Relaxed point defects in In3SbS2 (Pmn21)

Each is one defect in a periodic cell, named by the atoms that it adds and removes. Nearby atoms may have rearranged, and its site needn't be the most stable one. Unless it was free, the lattice is the bulk crystal's, which may come from another functional.

One S vacancy (In30S19Sb10), relaxed in r2SCAN+rVV10:
59
Lattice="8.2606 0 -4.1923 12.3908 0 4.1923 24.7817 -17.0045 8.3846" pbc="T T T"
In 10.379 -1.309 -2.021
In 14.478 -1.31 -1.989
Sb 14.449 -4.192 -1.69
In 16.506 -4.507 0.401
In 12.382 -4.389 0.405
In 20.658 -3.949 0.374
S 4.175 -1.215 0.449
S 8.229 -1.186 0.437
S 12.405 -1.198 0.393
S 16.485 -1.19 0.394
S 20.653 -1.222 0.486
In 19.675 -7.238 1.466
In 10.304 -1.314 2.102
In 14.468 -1.295 2.107
In 18.523 -1.424 2.231
In 22.738 -7.224 2.332
In 26.857 -12.678 2.528
S 26.782 -9.862 2.511
In 14.272 -7.208 2.491
In 26.824 -7.224 2.484
Sb 18.597 -4.357 2.469
Sb 22.697 -4.153 2.511
Sb 10.32 -4.136 2.515
Sb 14.463 -4.103 2.513
S 22.693 -9.914 2.635
S 18.58 -9.757 2.597
In 33.019 -15.649 4.273
In 33.181 -9.718 4.271
In 24.734 -9.858 4.441
In 16.644 -9.801 4.425
S 24.625 -7.182 4.437
In 20.659 -9.807 4.5
In 28.944 -9.805 4.534
Sb 28.946 -12.839 4.629
Sb 33.048 -12.786 4.632
S 28.487 -7.18 4.604
In 20.639 -4.497 4.586
In 16.535 -4.448 4.584
Sb 24.801 -12.846 4.652
S 16.564 -7.212 4.817
S 20.631 -7.206 4.977
S 26.955 -9.964 6.629
S 22.706 -9.924 6.585
S 30.968 -15.832 6.656
S 35.092 -15.782 6.732
S 39.252 -15.742 6.719
In 26.871 -12.654 6.707
In 22.714 -12.628 6.7
In 35.119 -12.627 6.71
In 30.999 -12.444 6.701
In 22.786 -7.209 6.694
S 26.825 -15.801 6.759
In 32.981 -15.673 8.381
In 37.185 -15.671 8.436
In 41.348 -15.674 8.438
In 28.954 -15.671 8.455
Sb 28.917 -12.795 8.82
Sb 33.028 -12.832 8.809
S 35.136 -15.8 10.907
